Relaxed structures: P4/mmm NbIr(100) on P63/mmc Ru(10-11)

6 cells of NbIr(100) on 5 of Ru(10-11), with [010] along [4-51-3]; the film is strained by +2.5% and −3.0% in the plane and +0.0% along its normal. The learned potential PET-MAD placed the film on the substrate, for up to three pairs of terminations. DFT then relaxed up to 6 Å on each side of the interface, with the rest of the substrate held and the rest of the film rigid, and the same atoms of each slab alone.

The interface (30 Ir, 30 Nb and 60 Ru atoms), relaxed in r2SCAN+rVV10:
120
Lattice="-6.7479 -4.8653 0 6.7479 -4.8653 0 0 0 38.4" pbc="T T F"
Ru -5.4 -5.038 6.629
Ru -2.7 -5.038 6.629
Ru -0.001 -5.038 6.629
Ru 2.698 -5.038 6.629
Ru 5.397 -5.038 6.629
Ru -1.35 -7.259 6.913
Ru 1.349 -7.259 6.913
Ru -2.699 -2.393 6.913
Ru 0 -2.393 6.913
Ru 2.699 -2.393 6.913
Ru -0.002 -8.813 8.585
Ru -4.051 -3.947 8.585
Ru -1.352 -3.947 8.585
Ru 1.348 -3.947 8.585
Ru 4.047 -3.947 8.585
Ru -2.7 -6.187 8.889
Ru 0 -6.187 8.889
Ru 2.699 -6.187 8.889
Ru -1.35 -1.321 8.889
Ru 1.349 -1.321 8.889
Ru -1.35 -7.674 10.639
Ru 1.349 -7.674 10.639
Ru -2.7 -2.808 10.639
Ru -0.001 -2.808 10.639
Ru 2.698 -2.808 10.639
Ru -4.049 -5.054 10.976
Ru -1.35 -5.054 10.976
Ru 1.349 -5.054 10.976
Ru 4.048 -5.054 10.976
Ru -0.001 -0.188 10.976
Ru -2.7 -6.56 12.673
Ru -0.005 -6.553 12.68
Ru 2.699 -6.552 12.666
Ru -1.342 -1.688 12.673
Ru 1.347 -1.687 12.662
Ru -5.404 -3.934 13.015
Ru -2.687 -3.93 13.014
Ru 0.007 -3.935 13.017
Ru 2.688 -3.929 13.012
Ru 5.406 -3.928 13.009
Ru 4.035 -5.413 14.649
Ru -4.034 -5.388 14.68
Ru -1.347 -5.434 14.72
Ru 1.369 -5.426 14.732
Ru -0.021 -0.55 14.735
Ru 0.009 -7.674 15.078
Ru 2.672 -7.674 15.066
Ru -2.709 -7.639 15.101
Ru -1.337 -2.795 15.06
Ru 1.355 -2.772 15.062
Ru -5.434 -4.339 16.745
Ru 0.041 -4.277 16.666
Ru 5.38 -4.33 16.749
Ru -2.692 -4.329 16.8
Ru 2.69 -4.32 16.756
Ru 4.028 -6.585 16.926
Ru -4.055 -6.513 17.041
Ru -1.297 -6.548 17.111
Ru 1.304 -6.521 17.258
Ru -0.067 -1.708 17.262
Nb -4.186 -3.312 18.748
Nb -0.2 -9.056 18.979
Nb -0.518 -4.364 19.022
Nb 1.889 -3.125 18.954
Nb -2.7 -6.12 19.207
Nb 4.209 -5.791 19.162
Ir -0.285 -6.823 20.304
Ir -0.291 -1.908 20.282
Ir 1.898 -5.33 20.378
Ir -4.82 -5.27 20.465
Ir 4.194 -3.584 20.506
Ir -2.486 -3.56 20.593
Nb 1.931 -7.674 21.817
Nb -0.31 -9.274 21.896
Nb -0.246 -4.378 21.919
Nb 1.964 -2.792 21.875
Nb 4.207 -6.051 21.984
Nb -2.49 -6.023 21.985
Ir -0.254 -6.861 23.262
Ir -4.787 -5.208 23.28
Ir 1.96 -5.212 23.268
Ir -2.547 -3.592 23.338
Ir 4.215 -3.597 23.315
Ir -0.277 -1.976 23.265
Nb -0.284 -9.272 24.697
Nb 1.965 -7.65 24.697
Nb -2.533 -6.029 24.697
Nb 4.215 -6.029 24.697
Nb -0.284 -4.407 24.697
Nb 1.965 -2.785 24.697
Ir -0.283 -6.838 26.124
Ir -4.782 -5.216 26.124
Ir 1.966 -5.216 26.124
Ir -2.533 -3.594 26.124
Ir 4.215 -3.594 26.124
Ir -0.283 -1.973 26.124
Nb -0.288 -9.274 27.559
Nb 1.961 -7.652 27.559
Nb -2.537 -6.03 27.559
Nb 4.211 -6.03 27.559
Nb -0.288 -4.408 27.559
Nb 1.961 -2.787 27.559
Ir -0.281 -6.838 28.983
Ir -4.78 -5.216 28.983
Ir 1.968 -5.216 28.983
Ir -2.53 -3.594 28.983
Ir 4.218 -3.594 28.983
Ir -0.281 -1.972 28.983
Nb -0.284 -9.269 30.513
Nb 1.965 -7.648 30.513
Nb -2.534 -6.026 30.513
Nb 4.214 -6.026 30.513
Nb -0.284 -4.404 30.513
Nb 1.965 -2.782 30.513
Ir -0.279 -6.837 31.685
Ir -4.778 -5.215 31.685
Ir 1.97 -5.215 31.685
Ir -2.528 -3.593 31.685
Ir 4.22 -3.593 31.685
Ir -0.279 -1.971 31.685

The strained slab of P4/mmm NbIr(100) alone (30 Ir and 30 Nb atoms), relaxed in r2SCAN+rVV10:
60
Lattice="-6.7479 -4.8653 0 6.7479 -4.8653 0 0 0 25.6" pbc="T T F"
Nb -2.594 -6 6.5
Nb -0.287 -9.244 6.553
Nb 1.838 -7.654 6.617
Nb 4.196 -5.974 6.69
Nb -0.417 -4.446 6.679
Nb 1.99 -2.71 6.671
Ir -0.345 -6.82 7.826
Ir -4.827 -5.191 7.826
Ir 1.916 -5.196 7.824
Ir -2.596 -3.561 7.823
Ir 4.172 -3.565 7.824
Ir -0.326 -1.954 7.83
Nb -0.331 -9.25 9.287
Nb 1.911 -7.623 9.309
Nb -2.584 -5.995 9.273
Nb 4.167 -6.002 9.32
Nb -0.335 -4.377 9.316
Nb 1.921 -2.765 9.316
Ir -0.336 -6.815 10.708
Ir -4.831 -5.191 10.707
Ir 1.917 -5.196 10.721
Ir -2.579 -3.578 10.715
Ir 4.165 -3.562 10.712
Ir -0.334 -1.941 10.721
Nb -0.334 -9.246 12.099
Nb 1.916 -7.624 12.099
Nb -2.583 -6.003 12.099
Nb 4.165 -6.003 12.099
Nb -0.334 -4.381 12.099
Nb 1.916 -2.759 12.099
Ir -0.333 -6.812 13.525
Ir -4.831 -5.19 13.525
Ir 1.916 -5.19 13.525
Ir -2.582 -3.568 13.525
Ir 4.166 -3.568 13.525
Ir -0.333 -1.947 13.525
Nb -0.338 -9.248 14.96
Nb 1.912 -7.626 14.96
Nb -2.587 -6.004 14.96
Nb 4.161 -6.004 14.96
Nb -0.338 -4.382 14.96
Nb 1.912 -2.761 14.96
Ir -0.331 -6.812 16.384
Ir -4.829 -5.19 16.384
Ir 1.919 -5.19 16.384
Ir -2.58 -3.568 16.384
Ir 4.168 -3.568 16.384
Ir -0.331 -1.946 16.384
Nb -0.334 -9.243 17.915
Nb 1.915 -7.622 17.915
Nb -2.583 -6 17.915
Nb 4.165 -6 17.915
Nb -0.334 -4.378 17.915
Nb 1.915 -2.756 17.915
Ir -0.329 -6.811 19.086
Ir -4.827 -5.189 19.086
Ir 1.921 -5.189 19.086
Ir -2.578 -3.567 19.086
Ir 4.17 -3.567 19.086
Ir -0.329 -1.945 19.086

The interface (30 Ir, 30 Nb and 60 Ru atoms), relaxed in r2SCAN+rVV10:
120
Lattice="-6.7479 -4.8653 0 6.7479 -4.8653 0 0 0 38.4" pbc="T T F"
Ru -5.4 -5.038 6.695
Ru -2.7 -5.038 6.695
Ru -0.001 -5.038 6.695
Ru 2.698 -5.038 6.695
Ru 5.397 -5.038 6.695
Ru -1.35 -7.259 6.979
Ru 1.349 -7.259 6.979
Ru -2.699 -2.393 6.979
Ru 0 -2.393 6.979
Ru 2.699 -2.393 6.979
Ru -0.002 -8.813 8.651
Ru -4.051 -3.947 8.651
Ru -1.352 -3.947 8.651
Ru 1.348 -3.947 8.651
Ru 4.047 -3.947 8.651
Ru -2.7 -6.187 8.955
Ru 0 -6.187 8.955
Ru 2.699 -6.187 8.955
Ru -1.35 -1.321 8.955
Ru 1.349 -1.321 8.955
Ru -1.35 -7.674 10.705
Ru 1.349 -7.674 10.705
Ru -2.7 -2.808 10.705
Ru -0.001 -2.808 10.705
Ru 2.698 -2.808 10.705
Ru -4.049 -5.054 11.041
Ru -1.35 -5.054 11.041
Ru 1.349 -5.054 11.041
Ru 4.048 -5.054 11.041
Ru -0.001 -0.188 11.041
Ru -2.7 -6.55 12.723
Ru -0.003 -6.55 12.741
Ru 2.7 -6.546 12.741
Ru -1.353 -1.694 12.738
Ru 1.347 -1.682 12.731
Ru -5.401 -3.929 13.077
Ru -2.709 -3.914 13.068
Ru 0.001 -3.935 13.084
Ru 2.681 -3.935 13.073
Ru 5.4 -3.922 13.076
Ru -4.039 -5.4 14.771
Ru -1.381 -5.395 14.772
Ru 1.34 -5.407 14.827
Ru 4.056 -5.376 14.766
Ru -0.023 -0.552 14.791
Ru -2.744 -7.662 15.113
Ru -0.043 -7.623 15.126
Ru 2.717 -7.628 15.139
Ru 1.356 -2.816 15.127
Ru -1.349 -2.797 15.172
Ru -5.404 -4.25 16.638
Ru -0.05 -4.361 16.862
Ru -2.739 -4.287 16.894
Ru 2.692 -4.29 16.874
Ru 5.42 -4.309 16.861
Ru -1.427 -6.602 17.018
Ru -4.149 -6.462 17.112
Ru 4.119 -6.466 17.1
Ru 0.035 -1.716 17.104
Ru 1.312 -6.575 17.337
Ir -5.495 -4.324 19.044
Ir 1.362 -4.17 19.046
Ir 3.78 -2.781 19.017
Ir -3.328 -2.74 19.143
Ir -0.803 -5.698 19.162
Ir -1.117 -0.914 19.174
Nb -3.191 -5.184 20.18
Nb 1.309 -1.835 20.224
Nb 1.311 -6.678 20.336
Nb -0.983 -3.334 20.309
Nb -0.864 -8.268 20.351
Nb 3.468 -5.051 20.375
Ir 1.264 -4.207 21.842
Ir 3.555 -2.63 21.817
Ir -0.968 -5.86 21.871
Ir -5.403 -4.287 21.862
Ir -3.189 -2.632 21.868
Ir -0.952 -0.989 21.883
Nb -3.189 -5.054 23.24
Nb -0.932 -8.295 23.291
Nb 1.293 -6.676 23.268
Nb 3.536 -5.056 23.301
Nb -0.946 -3.425 23.298
Nb 1.305 -1.819 23.251
Ir -0.947 -5.865 24.707
Ir -5.445 -4.243 24.707
Ir 1.302 -4.243 24.707
Ir -3.196 -2.622 24.707
Ir 3.552 -2.622 24.707
Ir -0.947 -1 24.707
Nb -0.948 -8.299 26.134
Nb 1.302 -6.678 26.134
Nb -3.197 -5.056 26.134
Nb 3.551 -5.056 26.134
Nb -0.948 -3.434 26.134
Nb 1.302 -1.812 26.134
Ir -0.944 -5.865 27.556
Ir -5.443 -4.243 27.556
Ir 1.305 -4.243 27.556
Ir -3.194 -2.622 27.556
Ir 3.554 -2.622 27.556
Ir -0.944 -1 27.556
Nb -0.943 -8.298 28.966
Nb 1.306 -6.676 28.966
Nb -3.193 -5.054 28.966
Nb 3.555 -5.054 28.966
Nb -0.944 -3.433 28.966
Nb 1.306 -1.811 28.966
Ir -0.942 -5.867 30.498
Ir -5.44 -4.245 30.498
Ir 1.308 -4.245 30.498
Ir -3.191 -2.623 30.498
Ir 3.557 -2.623 30.498
Ir -0.942 -1.001 30.498
Nb -0.944 -8.302 31.7
Nb 1.306 -6.68 31.7
Nb -3.193 -5.058 31.7
Nb 3.555 -5.058 31.7
Nb -0.944 -3.436 31.7
Nb 1.305 -1.815 31.7

The strained slab of P4/mmm NbIr(100) alone (30 Ir and 30 Nb atoms), relaxed in r2SCAN+rVV10:
60
Lattice="-6.7479 -4.8653 0 6.7479 -4.8653 0 0 0 25.6" pbc="T T F"
Ir -1.011 -5.819 6.549
Ir -5.51 -4.198 6.548
Ir 1.237 -4.197 6.549
Ir -3.261 -2.575 6.549
Ir 3.487 -2.575 6.548
Ir -1.012 -0.954 6.549
Nb -1.012 -8.252 7.716
Nb 1.238 -6.63 7.718
Nb -3.261 -5.008 7.716
Nb 3.486 -5.006 7.718
Nb -1.012 -3.386 7.717
Nb 1.237 -1.764 7.716
Ir -1.012 -5.821 9.237
Ir -5.511 -4.199 9.237
Ir 1.237 -4.199 9.237
Ir -3.261 -2.578 9.238
Ir 3.486 -2.577 9.237
Ir -1.012 -0.955 9.237
Nb -1.013 -8.253 10.667
Nb 1.237 -6.632 10.668
Nb -3.262 -5.009 10.668
Nb 3.486 -5.01 10.668
Nb -1.012 -3.388 10.668
Nb 1.237 -1.766 10.668
Ir -1.012 -5.821 12.082
Ir -5.511 -4.199 12.082
Ir 1.237 -4.199 12.082
Ir -3.262 -2.577 12.082
Ir 3.486 -2.577 12.082
Ir -1.012 -0.956 12.082
Nb -1.013 -8.255 13.509
Nb 1.236 -6.633 13.509
Nb -3.262 -5.012 13.509
Nb 3.485 -5.012 13.509
Nb -1.013 -3.39 13.509
Nb 1.236 -1.768 13.509
Ir -1.01 -5.821 14.931
Ir -5.509 -4.199 14.931
Ir 1.239 -4.199 14.931
Ir -3.259 -2.578 14.931
Ir 3.489 -2.578 14.931
Ir -1.01 -0.956 14.931
Nb -1.009 -8.254 16.341
Nb 1.24 -6.632 16.341
Nb -3.258 -5.01 16.341
Nb 3.489 -5.01 16.341
Nb -1.009 -3.388 16.341
Nb 1.24 -1.767 16.341
Ir -1.007 -5.822 17.873
Ir -5.506 -4.201 17.873
Ir 1.242 -4.201 17.873
Ir -3.256 -2.579 17.873
Ir 3.491 -2.579 17.873
Ir -1.007 -0.957 17.873
Nb -1.009 -8.257 19.075
Nb 1.24 -6.636 19.075
Nb -3.259 -5.014 19.075
Nb 3.489 -5.014 19.075
Nb -1.009 -3.392 19.075
Nb 1.24 -1.77 19.075
